Relaxed structures: amorphous SiO2/HfO2 with an oxide layer of 50% Al and 50% Li

Each slab has the added oxide between SiO2 below and HfO2 above. Learned potentials melted, quenched and relaxed it. DFT then relaxed only its middle, for up to 12 steps.

A slab (Al4Hf24Li4O104Si24), relaxed in r2SCAN:
160
Lattice="10.5 0 0 0 10.5 0 0 0 28" pbc="T T F"
O 3.771 7.743 5.316
O 9.585 5.311 5.419
O 9.465 2.635 5.542
O 9.933 0.17 5.594
O 1.26 6.575 5.593
O 5.697 9.625 5.596
O 1.648 9.165 5.693
O 7.476 1.032 5.956
Si 2.315 7.725 6.012
O 9.752 8.157 5.972
O 6.062 6.858 6.087
Si 5.131 8.196 6.103
Si 10.224 6.617 6.157
Si 9.016 1.282 6.31
O 4.958 1.707 6.293
Si 9.757 3.975 6.347
Si 0.182 9.459 6.309
Si 6.038 0.501 6.419
O 5.662 4.224 6.661
O 0.708 3.971 7.064
Si 4.71 3.021 7.231
O 3.136 3.356 7.259
Si 5.891 5.716 7.261
O 8.655 4.036 7.536
O 2.402 7.455 7.622
O 9.818 6.382 7.729
O 4.741 8.423 7.673
O 9.345 1.273 7.931
O 0.458 9.829 7.885
O 6.136 0.165 7.979
Si 1.774 3.389 8.129
O 4.539 5.926 8.152
O 7.151 5.95 8.25
Si 8.667 5.42 8.37
Si 3.788 7.325 8.429
O 1.317 1.88 8.56
Si 0.189 0.711 8.719
O 5.104 2.772 8.775
Si 5.461 1.126 9.241
Li 7.886 0.047 9.291
O 1.942 4.436 9.342
O 8.376 8.794 9.7
Li 10.246 8.517 9.764
O 4.407 0.05 9.932
O 8.857 5.175 9.938
O 3.881 7.909 9.895
O 6.743 1.431 10.193
O 0.048 0.362 10.273
O 6.567 4.086 10.833
Si 4.533 9.107 10.777
Si 1.801 4.773 10.99
Si 7.574 8.321 10.994
Si 7.71 5.224 11.102
O 7.165 6.748 11.074
O 1.429 8.938 11.125
O 6.094 9.031 11.153
O 2.289 6.369 11.281
Si 6.377 2.554 11.419
O 0.378 4.494 11.499
Si 1.053 0 11.566
O 2.913 3.761 11.631
O 2.251 1.08 11.72
O 4.819 2.127 11.668
Si 2.255 7.796 12.071
Si 3.284 2.328 12.247
O 3.724 8.674 12.167
O 8.458 8.804 12.273
O 7.389 2.346 12.586
O 8.314 4.945 12.572
Li 9.963 3.913 12.824
O 0.13 10.31 12.86
Si 9.236 9.667 13.412
O 1.615 7.678 13.523
Li 5.598 8.136 13.737
O 3.279 2.319 13.839
O 7.055 6.742 14.024
O 8.368 0.264 14.093
O 9.805 2.639 14.136
Si 7.919 5.362 14.111
Hf 7.861 2.127 14.533
O 9.501 8.478 14.57
O 5.835 1.494 14.707
O 7.093 4.218 14.92
O 9.329 5.61 14.857
Al 0.75 8.018 15.015
Al 4.438 2.45 15.129
Al 7.807 7.904 15.119
O 6.538 9.095 15.089
Al 0.458 2.879 15.392
O 1.557 4.257 15.455
O 1.393 9.386 15.84
O 4.546 3.876 16.193
Hf 5.951 0.028 16.354
O 0.774 6.876 16.423
O 4.12 1.34 16.532
O 7.548 1.476 16.526
O 1.277 1.687 16.453
O 7.855 6.975 16.611
O 9.756 3.244 16.709
O 4.237 6.431 16.714
O 4.235 9.361 16.776
Hf 2.458 5.217 16.909
Hf 9.588 5.337 16.885
Hf 2.496 0.036 16.973
Hf 6.016 5.244 17.031
O 7.889 4.54 17.623
O 6.624 9.414 17.877
O 0.671 4.75 17.964
O 9.632 9.103 18.03
Hf 4.347 2.591 18.228
Hf 7.823 2.551 18.178
Hf 0.817 2.719 18.218
O 2.762 3.783 18.233
Hf 4.176 7.865 18.168
Hf 0.716 7.979 18.251
Hf 7.946 8.093 18.332
O 2.357 9.137 18.433
O 5.735 3.998 18.479
O 2.541 6.638 18.634
O 5.999 6.752 18.604
O 2.501 1.319 18.699
O 6.047 1.424 18.668
O 9.557 6.601 18.687
O 9.556 1.696 18.765
O 0.775 2.563 20.349
O 4.281 2.562 20.343
O 7.779 2.563 20.346
O 0.78 7.814 20.359
O 4.282 7.815 20.359
O 7.784 7.817 20.36
O 0.779 0.036 20.547
O 4.28 0.035 20.546
O 0.781 5.288 20.547
O 4.281 5.288 20.542
O 7.78 5.291 20.548
O 7.78 0.036 20.553
Hf 2.53 1.152 20.829
Hf 6.03 1.151 20.831
Hf 9.529 1.154 20.835
Hf 2.531 6.405 20.84
Hf 6.031 6.406 20.839
Hf 9.531 6.406 20.841
Hf 0.78 3.817 21.933
Hf 4.28 3.815 21.928
Hf 7.778 3.815 21.931
Hf 0.78 9.07 21.942
Hf 4.279 9.069 21.943
Hf 7.78 9.068 21.946
O 2.531 2.524 22.298
O 6.029 2.521 22.3
O 9.526 2.523 22.306
O 2.53 7.776 22.313
O 6.031 7.773 22.315
O 9.533 7.776 22.316
O 2.532 4.964 22.361
O 6.028 4.963 22.36
O 9.53 4.964 22.361
O 2.53 10.219 22.364
O 6.027 10.217 22.367
O 9.531 10.219 22.368

A slab (Al4Hf24Li4O104Si24), relaxed in r2SCAN:
160
Lattice="10.5 0 0 0 10.5 0 0 0 28" pbc="T T F"
O 0.125 0.099 5.239
O 0.422 7.996 5.296
O 2.744 9.601 5.445
O 8.546 9.056 5.542
O 8.246 1.367 5.663
Si 1.164 9.407 5.704
O 7.656 3.997 5.847
O 8.871 6.288 5.806
Si 9.131 0.048 5.945
Si 9.46 7.758 6.026
O 4.395 0.877 6.395
O 6.388 6.367 6.382
O 4.925 8.612 6.46
Si 7.702 5.45 6.582
Si 3.871 9.848 6.63
Si 7.792 2.586 6.652
O 3.899 6.18 7.103
Si 5.206 7.167 7.143
O 3.931 3.467 7.206
O 6.352 2.299 7.306
O 1.158 9.436 7.316
Si 4.771 2.083 7.438
O 9.299 10.493 7.575
O 9.624 7.905 7.662
O 8.867 2.793 7.864
Si 3.706 4.853 8.038
Si 10.282 9.322 8.122
O 7.91 5.144 8.187
O 3.472 9.816 8.218
O 2.251 5.004 8.737
O 5.641 7.363 8.708
O 4.45 1.598 8.951
Si 8.786 3.986 8.975
O 10.291 4.471 9.263
O 4.755 5.006 9.276
Si 3.731 0.291 9.521
O 10.479 9.188 9.668
Si 1.257 4.408 9.928
Si 5.014 6.485 9.914
O 2.283 0.596 10.122
O 8.058 3.723 10.381
O 3.629 7.233 10.398
O 1.372 2.882 10.616
O 4.693 10.464 10.8
O 1.52 5.353 11.174
O 5.926 6.311 11.221
Si 0.284 9.367 11.208
Si 1.492 1.408 11.288
O 0.111 0.486 11.451
O 1.784 8.858 11.544
Si 3.104 7.957 11.729
Si 8.233 4.231 11.919
O 9.637 8.604 12.046
O 9.079 5.579 12.097
Li 8.527 10.296 12.214
O 4.128 4.69 12.437
Si 5.083 10.142 12.353
Si 5.563 5.373 12.529
O 4.315 8.707 12.477
O 6.771 4.315 12.621
Al 2.439 5.042 12.6
O 6.679 10.28 12.61
O 8.9 2.934 12.655
O 2.136 1.222 12.767
O 2.604 6.884 12.875
Al 9.446 7.062 12.919
O 4.617 0.452 13.75
O 1.436 4.241 13.732
O 5.626 6.384 13.808
O 9.025 0.569 13.953
Si 8.903 2.23 14.082
O 0.325 7.222 14.061
O 8.191 7.226 14.148
Si 1.905 7.334 14.353
Hf 2.681 0.538 14.595
Hf 6.726 0.096 14.744
Si 6.678 7.296 14.668
O 5.973 8.749 14.77
O 2.561 8.776 14.762
O 10.209 2.652 14.904
O 7.544 2.227 14.973
Si 1.129 3.452 15.076
O 2.635 6.179 15.185
Li 4.306 7.21 15.239
O 2.242 2.298 15.359
Al 9.717 0.066 15.535
Li 9.72 7.459 15.562
O 8.267 9.531 15.823
O 0.916 10.326 15.751
O 6.465 6.727 16.17
O 0.966 4.323 16.464
O 3.498 0.239 16.615
O 6.166 0.767 16.574
O 0.986 7.505 16.838
O 9.228 1.017 16.922
O 6.362 3.986 17.016
O 8.86 4.032 17.023
O 3.659 7.532 17.033
O 3.594 4.138 17.054
Hf 2.315 9.127 17.079
Hf 7.547 2.331 17.212
Hf 2.409 5.726 17.182
O 8.754 7.4 17.187
Li 2.557 2.478 17.315
Hf 7.583 5.592 17.421
Al 7.849 8.948 17.472
O 6.223 9.049 18.121
Hf 4.87 0.55 18.272
O 0.934 2.284 18.39
Hf 10.31 3.974 18.427
Hf 4.926 3.934 18.47
Hf 10.303 7.468 18.517
O 0.916 9.438 18.508
Hf 10.311 0.687 18.583
Hf 4.959 7.512 18.55
O 6.178 2.119 18.688
O 0.923 5.708 18.651
O 6.15 5.858 18.755
O 3.708 2.166 18.865
O 3.669 9.312 18.883
O 8.886 9.348 18.866
O 8.874 2.316 18.985
O 8.933 5.739 19.004
O 3.62 5.822 18.965
O 4.792 0.531 20.591
O 10.044 0.533 20.603
O 4.792 4.038 20.596
O 10.044 4.035 20.604
O 4.792 7.531 20.593
O 10.045 7.529 20.603
O 2.265 0.531 20.789
O 7.517 0.532 20.793
O 2.263 4.035 20.784
O 7.518 4.033 20.793
O 2.262 7.529 20.79
O 7.516 7.533 20.796
Hf 3.381 2.284 21.071
Hf 8.634 2.282 21.084
Hf 3.383 5.782 21.076
Hf 8.634 5.784 21.087
Hf 3.38 9.28 21.073
Hf 8.632 9.283 21.085
Hf 0.8 0.531 22.184
Hf 6.043 0.531 22.178
Hf 0.8 4.032 22.185
Hf 6.046 4.033 22.181
Hf 0.798 7.53 22.187
Hf 6.042 7.532 22.182
O 4.75 2.283 22.545
O 4.749 9.284 22.546
O 1.947 2.285 22.6
O 7.191 2.282 22.605
O 10.004 2.282 22.558
O 1.946 5.777 22.607
O 4.748 5.791 22.554
O 7.19 5.781 22.609
O 10.002 5.788 22.564
O 1.948 9.279 22.606
O 7.191 9.283 22.609
O 10.005 9.284 22.557

A slab (Al4Hf24Li4O104Si24), relaxed in r2SCAN:
160
Lattice="10.5 0 0 0 10.5 0 0 0 28" pbc="T T F"
O 7.008 1.477 5.297
O 7.602 4.289 5.33
O 7.91 9.407 5.382
O 3.692 1.853 5.497
O 3.615 4.779 5.597
O 8.846 6.849 5.555
O 2.352 7.379 5.673
O 5.194 10.15 5.701
O 0.074 8.82 5.905
Si 6.789 10.482 5.941
O 2.514 9.981 5.999
Si 7.038 2.917 6.066
Si 9.007 8.393 6.108
Si 7.943 5.652 6.202
Si 3.836 0.393 6.251
Si 3.943 3.288 6.251
Si 2.973 6.073 6.42
Si 1.629 8.667 6.393
O 6.534 6.389 6.514
O 5.534 3.272 6.607
O 8.116 2.613 7.233
O 1.665 5.462 7.171
O 4.109 6.675 7.426
O 2.869 3.189 7.481
O 8.678 5.124 7.566
O 6.96 10.434 7.562
O 8.649 8.45 7.706
O 0.127 3.354 7.785
Si 5.672 6.67 7.846
O 3.984 0.674 7.856
Si 1.584 4.051 7.949
O 1.655 8.47 8.019
Si 9.042 3.619 8.08
O 6.181 8.06 8.541
Si 7.398 9.168 8.482
O 5.913 5.393 8.814
O 6.145 2.046 8.884
Si 4.765 1.202 9.17
O 1.83 4.256 9.504
O 8.603 3.229 9.578
Si 1.603 9.1 9.564
O 3.767 2.254 9.885
Si 7.176 2.594 10.008
O 7.758 9.614 9.964
O 2.502 10.278 9.951
O 5.3 0.029 10.18
Si 2.972 3.571 10.414
Si 5.594 5.09 10.423
O 4.018 4.779 10.653
O 6.367 3.717 10.792
O 0.685 8.537 10.753
Si 6.742 10.403 10.966
O 7.37 1.419 11.114
Li 3.064 1.032 11.393
O 6.099 6.125 11.541
O 2.128 2.901 11.595
O 9.766 10.252 12.305
Si 0.028 8.833 12.358
O 6.687 9.691 12.379
O 0.7 5.036 12.512
O 4.504 1.502 12.605
Li 6.231 2.501 12.623
O 8.244 4.992 12.664
O 9.783 7.484 12.722
Si 1.23 3.564 12.819
O 10.479 2.563 13.005
Si 6.734 5.439 12.952
Al 9.746 5.762 13.18
O 5.697 4.194 13.313
Al 9.549 1.142 13.379
O 1.122 9.132 13.616
O 7.821 1.049 13.879
O 2.461 3.627 13.929
Si 6.919 10.183 13.936
Si 4.253 0.977 14.074
O 6.725 6.5 14.141
Al 4.228 3.901 14.245
O 2.708 0.503 14.379
O 5.347 10.322 14.47
O 7.609 9.063 14.84
Si 1.303 10.292 14.768
O 0.054 0.872 14.895
O 9.866 5.542 14.935
O 4.525 2.255 15.091
O 4.111 5.332 15.228
Li 2.798 6.65 15.233
Al 7.325 7.458 15.385
Li 2.145 3.022 15.592
O 1.24 9.733 16.304
O 0.722 3.53 16.674
O 6.059 7.269 16.677
O 8.6 7.254 16.685
O 8.69 3.518 16.819
Hf 10.049 5.263 16.822
O 5.928 3.663 16.925
O 0.711 7.045 16.85
O 3.499 7.263 16.94
O 9.037 0.034 17.011
O 3.643 0.114 16.954
O 6.107 0.143 16.965
Hf 9.907 1.908 16.988
O 3.399 3.527 17.024
Hf 4.709 5.339 17.118
Hf 10.108 8.729 17.221
Hf 4.868 1.882 17.254
Hf 4.878 8.946 17.299
O 1.016 1.61 18.213
Hf 2.258 0.002 18.391
Hf 7.501 0.131 18.413
Hf 2.043 3.53 18.425
Hf 7.385 3.682 18.379
Hf 2.108 7.025 18.407
Hf 7.418 7.095 18.436
O 1.019 5.262 18.513
O 6.251 5.466 18.59
O 6.344 1.897 18.691
O 8.798 5.413 18.712
O 6.306 8.847 18.712
O 1.014 8.855 18.68
O 8.864 1.885 18.805
O 3.518 5.378 18.83
O 3.535 1.797 18.891
O 8.845 8.755 18.863
O 3.6 8.881 18.892
O 2.423 0.105 20.523
O 7.673 0.088 20.522
O 2.424 3.599 20.516
O 7.673 3.589 20.517
O 2.423 7.107 20.519
O 7.673 7.091 20.52
O 4.953 0.096 20.715
O 10.203 0.098 20.718
O 4.952 3.596 20.712
O 10.202 3.596 20.718
O 4.952 7.099 20.714
O 10.2 7.101 20.719
Hf 3.837 1.847 21.001
Hf 9.088 1.845 21.003
Hf 3.841 5.348 20.997
Hf 9.09 5.345 21.003
Hf 3.836 8.848 21.005
Hf 9.086 8.848 21.006
Hf 1.173 0.101 22.109
Hf 6.422 0.091 22.106
Hf 1.178 3.598 22.104
Hf 6.425 3.591 22.102
Hf 1.175 7.101 22.106
Hf 6.424 7.091 22.105
O 5.276 1.844 22.529
O 7.718 1.839 22.474
O 0.028 1.85 22.534
O 2.471 1.854 22.478
O 5.28 5.345 22.526
O 7.722 5.335 22.475
O 0.033 5.35 22.529
O 2.474 5.351 22.47
O 5.275 8.844 22.532
O 7.717 8.836 22.48
O 0.026 8.853 22.535
O 2.469 8.852 22.479

A slab (Al4Hf24Li4O104Si24), relaxed in r2SCAN:
160
Lattice="10.5 0 0 0 10.5 0 0 0 28" pbc="T T F"
O 9.705 2.914 5.345
O 0.666 5.363 5.263
O 2.442 7.147 5.632
O 4.953 0.424 5.703
O 10.183 0.298 5.772
O 7.594 1.298 5.783
O 0.193 8.203 5.869
O 2.316 9.972 5.869
Si 9.18 1.547 6.121
Si 10.303 4.247 6.078
O 4.221 5.457 6.111
Si 0.956 6.766 6.086
O 5.508 2.968 6.239
O 4.506 8.368 6.331
Si 0.749 9.684 6.335
Si 6.073 1.426 6.385
O 6.653 5.391 6.376
Si 3.874 9.891 6.406
O 9.153 5.271 6.537
Si 3.725 6.947 6.568
Si 5.353 4.503 6.755
O 0.578 3.699 7.399
Si 7.882 5.614 7.382
O 9.308 1.839 7.72
O 0.909 6.389 7.685
O 6.154 0.969 7.951
O 7.91 7.113 8.032
O 0.769 9.697 7.968
O 3.804 10.355 7.97
O 3.369 6.848 8.165
O 5.13 4.514 8.377
Si 10.492 2.656 8.495
O 7.689 4.542 8.603
Si 4.909 0.551 8.92
O 1.204 1.643 8.873
Si 2.011 6.292 8.871
Si 0.736 0.114 9.295
Si 6.316 4.755 9.46
O 4.407 1.927 9.593
O 2.168 4.838 9.573
Si 7.642 7.279 9.648
O 9.687 0.13 9.762
O 9.874 3.375 9.794
O 7.254 8.818 9.821
O 6.382 6.28 10.009
O 1.63 7.305 10.083
O 5.171 10.115 10.209
O 6.132 3.701 10.645
O 1.503 10.118 10.637
O 8.829 6.994 10.688
Si 4.89 2.693 10.926
Si 6.567 9.761 10.916
O 7.508 0.57 11.116
Si 2.363 4.473 11.149
Si 9.11 0.364 11.249
Si 10.036 3.272 11.393
O 3.596 3.521 11.392
Si 1.904 7.22 11.677
O 9.846 1.711 11.825
O 1.007 3.841 11.752
O 2.687 5.837 11.991
O 8.985 4.29 12.143
Al 9.406 7.779 12.1
O 9.331 9.534 12.146
O 5.365 1.806 12.17
O 2.727 8.507 12.219
Si 2 9.975 12.181
O 6.418 8.972 12.328
O 2.909 0.73 12.516
O 0.503 7.144 12.477
O 0.961 9.962 13.486
Si 8.335 4.108 13.619
Hf 4.294 1.415 13.745
O 8.839 7.535 13.809
O 8.399 2.575 13.915
Li 0.342 5.819 13.906
Si 6.291 9.19 13.931
O 6.838 4.763 13.969
O 1.251 2.576 14.183
O 3.946 3.45 14.207
O 4.985 10.073 14.223
Al 1.067 0.897 14.545
O 7.606 9.989 14.558
O 9.171 5.051 14.704
O 6.108 7.769 14.7
Al 5.558 3.794 14.862
Hf 9.625 9.154 14.932
O 5.996 2.073 14.974
O 9.885 0.634 15.205
Hf 7.596 6.545 15.16
O 2.72 0.644 15.314
Li 3.641 9.302 15.255
Hf 7.887 1.422 15.415
Hf 2.253 3.625 15.403
O 1.135 5.248 15.545
O 5.309 4.658 16.308
O 8.489 8.13 16.349
O 0.601 9.027 16.312
O 8.516 3.026 16.633
Hf 9.899 4.64 16.724
O 0.802 3.111 16.764
Al 3.485 0.758 16.933
O 3.732 2.544 16.872
O 7.848 5.767 16.976
O 4.38 9.689 17.1
O 7.364 0.774 17.316
Li 6.317 9.781 17.39
Hf 4.597 4.073 18.039
O 2.181 0.674 18.098
O 4.081 6.085 18.074
O 10.081 6.091 18.088
Hf 0.789 9.642 18.154
Hf 8.404 7.278 18.262
O 10.093 0.85 18.393
Hf 8.143 2.178 18.434
Hf 4.384 7.936 18.425
Hf 1.077 2.309 18.526
O 6.391 8.306 18.699
O 6.355 3.36 18.844
O 9.796 3.454 18.895
O 2.55 8.629 18.906
O 9.713 8.667 18.928
O 2.677 3.632 18.959
Li 1.112 6.092 19.164
O 1.024 7.395 20.549
O 1.016 2.145 20.568
O 4.519 2.142 20.563
O 8.017 2.146 20.562
O 4.519 7.394 20.56
O 8.018 7.396 20.553
O 1.022 9.925 20.746
O 1.024 4.67 20.752
O 4.521 4.67 20.753
O 8.022 4.673 20.751
O 4.523 9.921 20.759
O 8.02 9.924 20.753
Hf 2.772 3.554 21.046
Hf 6.271 3.556 21.042
Hf 9.77 3.558 21.047
Hf 2.771 8.807 21.038
Hf 6.272 8.808 21.044
Hf 9.771 8.811 21.032
Hf 1.02 0.89 22.148
Hf 4.522 0.893 22.148
Hf 8.021 0.895 22.146
Hf 1.024 6.147 22.136
Hf 4.523 6.141 22.143
Hf 8.023 6.146 22.138
O 2.771 2.187 22.522
O 6.269 2.187 22.517
O 9.764 2.191 22.524
O 2.766 7.439 22.513
O 6.275 7.436 22.516
O 9.773 7.441 22.503
O 2.774 4.996 22.568
O 6.272 4.995 22.566
O 9.773 5.001 22.566
O 2.768 10.244 22.567
O 6.274 10.245 22.574
O 9.773 10.246 22.564

A slab (Al4Hf24Li4O104Si24), relaxed in r2SCAN:
160
Lattice="10.5 0 0 0 10.5 0 0 0 28" pbc="T T F"
O 9.567 7.525 5.129
O 6.724 8.22 5.107
O 1.742 6.793 5.585
O 4.538 7.1 5.628
Si 8.147 7.855 5.897
Si 5.357 8.448 6.046
Si 0.199 6.823 6.107
O 7.968 3.675 6.277
O 10.166 5.298 6.357
Si 3.17 6.574 6.357
O 4.016 9.436 6.388
O 6.979 1.038 6.57
O 5.403 3.307 6.557
O 3.407 5.007 6.608
O 7.877 6.436 6.741
O 8.493 9.266 6.679
Si 6.842 2.643 6.905
Si 8.683 5.002 6.963
O 6.141 8.973 7.403
Si 7.304 10.127 7.39
Si 4.506 4.257 7.524
O 0.11 7.643 7.509
O 3.148 7.397 7.761
Si 3.329 9.028 7.836
O 1.824 9.548 8.086
O 5.345 5.358 8.437
O 6.963 2.756 8.515
O 3.683 3.305 8.535
O 8.854 4.557 8.536
Li 2.017 4.028 8.648
Si 0.592 8.653 8.673
O 7.638 0.006 8.917
O 9.391 1.949 9.163
O 4.172 9.455 9.152
O 10.077 9.801 9.156
Si 8.342 3.236 9.299
Si 9.047 0.417 9.602
Si 5.236 5.801 9.976
O 0.898 7.75 9.982
O 2.028 5.115 10.061
Li 4.307 2.395 10.173
O 6.753 6.234 10.156
O 4.303 7.11 10.36
Si 4.636 8.686 10.544
O 8.198 3.712 10.853
O 4.574 4.614 10.879
O 8.964 8.038 10.915
O 6.204 8.811 11.017
Si 10.345 7.242 11.106
O 8.709 0.494 11.191
Si 2.937 4.522 11.17
O 10.019 5.642 11.179
Al 7.359 7.467 11.161
Li 6.684 0.195 11.292
O 2.73 2.885 11.422
O 5.034 0.917 11.648
Si 8.726 4.93 11.822
O 3.73 9.148 11.842
O 0.369 1.83 12.018
O 7.74 6.154 12.382
Si 9.592 0.952 12.511
Li 2.745 7.311 12.47
Si 4.116 0.083 12.631
Si 1.877 2.122 12.576
O 0.513 7.68 12.555
O 2.647 5.205 12.653
O 2.68 0.78 12.987
O 10.276 10.135 13.106
O 8.824 4.341 13.333
O 8.576 1.625 13.518
O 5.494 5.497 13.54
Si 10.255 8.647 13.638
O 1.688 3.101 13.855
Al 7.192 5.328 13.946
O 8.757 8.164 13.978
Si 2.151 4.634 14.117
O 4.832 10.16 14.076
O 3.094 7.231 14.346
Al 8.659 3.026 14.523
O 0.98 5.588 14.703
O 0.575 8.552 15.026
O 7.194 3.897 15.123
Hf 4.675 6.262 15.054
O 3.393 4.601 15.222
O 7.018 6.679 15.171
Al 1.621 7.131 15.253
Si 7.935 8.003 15.381
O 7.009 9.345 15.423
Si 5.441 9.66 15.484
O 9.693 2.92 15.862
O 4.736 8.269 16.039
O 8.947 7.801 16.631
O 4.965 0.087 16.766
O 9.173 0.017 16.898
O 5.207 5.462 16.946
O 1.912 7.747 16.914
O 1.823 2.679 17.055
O 5.193 2.855 17.098
O 1.793 10.337 17.118
Hf 6.901 4.042 17.151
O 8.755 5.041 17.227
O 1.71 5.165 17.182
Hf 0.035 9.169 17.206
Hf 0.07 3.858 17.307
Hf 3.437 3.853 17.388
Hf 3.417 9.169 17.436
O 7.348 2.375 18.141
Hf 5.344 1.29 18.501
Hf 8.74 6.563 18.537
O 7 7.587 18.518
Hf 8.746 0.973 18.556
Hf 1.724 1.307 18.57
O 10.366 2.35 18.64
Hf 1.732 6.478 18.634
O 10.487 7.675 18.637
Hf 5.375 6.558 18.695
O 3.638 7.669 18.727
O 3.521 2.349 18.843
O 3.518 5.111 19.035
O 6.869 5.057 19.022
O 3.623 10.377 19.024
O 6.952 0.04 19.071
O 0.042 5.171 19.087
O 0.065 10.31 19.054
O 1.763 1.039 20.709
O 5.275 1.04 20.706
O 8.768 1.046 20.706
O 1.772 6.288 20.701
O 5.267 6.291 20.704
O 8.767 6.293 20.701
O 1.769 3.759 20.897
O 5.268 3.761 20.894
O 8.768 3.766 20.901
O 1.766 9.011 20.899
O 5.267 9.013 20.903
O 8.767 9.016 20.897
Hf 0.019 4.878 21.184
Hf 3.518 4.877 21.184
Hf 7.017 4.88 21.184
Hf 0.017 10.131 21.19
Hf 3.517 10.125 21.189
Hf 7.018 10.131 21.191
Hf 1.767 2.292 22.292
Hf 5.269 2.293 22.288
Hf 8.768 2.293 22.293
Hf 1.766 7.539 22.287
Hf 5.267 7.54 22.29
Hf 8.766 7.543 22.286
O 0.015 0.998 22.667
O 3.52 0.996 22.659
O 7.022 0.998 22.666
O 0.019 3.441 22.716
O 3.518 3.438 22.715
O 7.015 3.442 22.713
O 0.02 6.247 22.655
O 3.518 6.244 22.659
O 7.016 6.247 22.658
O 0.015 8.688 22.714
O 3.514 8.687 22.718
O 7.018 8.689 22.716

A slab (Al4Hf24Li4O104Si24), relaxed in r2SCAN:
160
Lattice="10.5 0 0 0 10.5 0 0 0 28" pbc="T T F"
O 8.241 4.316 5.187
O 5.349 4.508 5.319
O 0.232 5.026 5.306
O 10.277 2.437 5.708
O 2.716 5.594 5.72
O 0.695 7.567 5.777
Si 9.689 3.949 5.892
Si 6.854 4.629 6.002
O 0.072 10.287 5.955
O 8.18 1.117 6.149
Si 1.188 6.043 6.124
O 2.595 9.152 6.136
Si 3.985 4.705 6.245
O 5.634 1.477 6.368
Si 0.996 9.025 6.443
Si 9.772 1.103 6.507
O 3.477 3.138 6.484
O 6.851 6.189 6.511
O 5.046 8.304 6.948
Si 7.044 1.832 7.064
Si 4.295 1.884 7.181
O 6.988 3.467 7.153
Si 3.743 9.258 7.285
O 3.729 0.395 7.498
O 9.613 4.097 7.52
O 4.532 5.652 7.495
Si 5.669 6.847 7.451
O 0.929 5.877 7.735
O 0.747 9.041 8.054
O 9.845 1.242 8.158
O 8.314 9.065 8.498
O 7.288 1.22 8.56
O 4.702 2.615 8.565
Si 10.188 5.199 8.558
O 3.22 8.6 8.678
O 8.946 6.193 8.842
Si 8.584 0.216 8.876
O 6.398 7.083 8.876
Si 7.987 7.539 9.177
Si 1.751 8.662 9.336
O 0.443 4.793 9.931
Si 3.937 3.079 9.95
O 3.105 4.549 10.031
O 1.697 7.151 10.011
O 2.803 1.941 10.316
O 8.85 0.129 10.436
Si 1.815 5.541 10.432
O 1.609 9.938 10.363
O 8.159 7.716 10.76
Si 1.686 0.96 11.019
O 5.199 3.221 10.962
O 0.239 1.684 11.127
O 8.051 2.48 11.259
Si 9.174 1.284 11.546
Si 6.491 2.58 11.82
O 6.024 1.054 12.066
O 1.855 5.556 12.072
O 10.351 7.23 12.146
Si 8.738 7.379 12.22
O 2.209 0.7 12.546
Li 3.507 4.598 12.764
O 7.79 6.168 12.836
O 5.704 9.068 12.931
O 9.088 0.683 13.003
O 6.53 3.55 13.087
Si 0.988 6.551 13.13
O 8.33 8.506 13.284
Si 5.75 0.117 13.369
Li 1.522 9.42 13.522
O 2.093 7.592 13.733
O 3.133 3 13.809
Si 2.948 1.367 13.851
Al 7.504 4.735 13.852
O 4.336 0.615 14.004
Hf 6.416 7.595 14.092
O 0.19 5.849 14.278
O 6.81 0.414 14.547
O 3.449 5.321 14.572
O 8.826 4.063 14.748
O 0.218 9.761 14.733
Hf 8.692 10.01 14.656
O 6.455 5.569 15.028
O 2.062 1.138 15.134
Al 3.153 6.994 15.082
O 4.71 7.796 15.102
Si 2.857 3.936 15.191
O 7.233 8.451 15.599
O 9.173 1.226 15.742
O 1.353 3.962 15.657
Al 10.286 4.842 15.674
Al 8.415 2.775 15.917
Hf 0.575 0.55 16.25
Li 6.035 0.961 16.318
O 6.754 2.87 16.446
O 3.877 3.513 16.448
O 2.225 6.869 16.59
Hf 5.749 4.664 16.717
O 9.693 3.472 16.928
O 9.868 6.248 16.882
O 9.592 9.446 16.896
O 4.335 9.797 16.949
Hf 5.729 8.431 17.109
O 4.809 6.411 17.212
O 1.61 9.708 17.287
Hf 0.583 7.941 17.391
O 6.826 10.295 17.626
O 1.65 1.852 17.783
O 7.142 4.981 18.061
O 7.325 7.901 18.349
Hf 3.293 2.898 18.454
Hf 0.179 3.014 18.541
Hf 3.187 6.285 18.472
Hf 8.553 6.271 18.509
Hf 3.205 9.746 18.523
Hf 8.427 9.751 18.498
O 1.884 4.383 18.616
O 9.682 1.159 18.942
O 4.501 4.486 18.931
O 1.918 7.83 18.888
O 4.111 1.103 19.018
O 9.771 8.011 19.018
O 4.45 8.146 18.986
Li 7.425 3.321 19.073
O 9.665 4.654 19.167
O 3.182 2.841 20.668
O 8.431 2.835 20.669
O 3.181 6.336 20.668
O 8.431 6.338 20.668
O 3.18 9.835 20.667
O 8.43 9.837 20.669
O 0.461 2.836 20.864
O 5.71 2.836 20.866
O 0.459 6.332 20.865
O 5.71 6.338 20.863
O 0.457 9.835 20.865
O 5.711 9.837 20.865
Hf 4.598 1.086 21.149
Hf 4.596 8.087 21.15
Hf 9.846 1.086 21.151
Hf 4.596 4.587 21.151
Hf 9.846 4.583 21.151
Hf 9.845 8.083 21.15
Hf 1.934 2.835 22.254
Hf 7.184 2.836 22.255
Hf 1.933 6.333 22.254
Hf 7.182 6.336 22.253
Hf 1.932 9.834 22.252
Hf 7.184 9.836 22.256
O 3.23 1.087 22.62
O 8.481 1.089 22.626
O 3.23 4.589 22.626
O 8.477 4.587 22.623
O 3.231 8.086 22.625
O 8.481 8.086 22.626
O 0.789 1.086 22.677
O 6.038 1.085 22.68
O 0.787 4.584 22.681
O 6.037 4.588 22.678
O 0.789 8.084 22.675
O 6.039 8.088 22.677
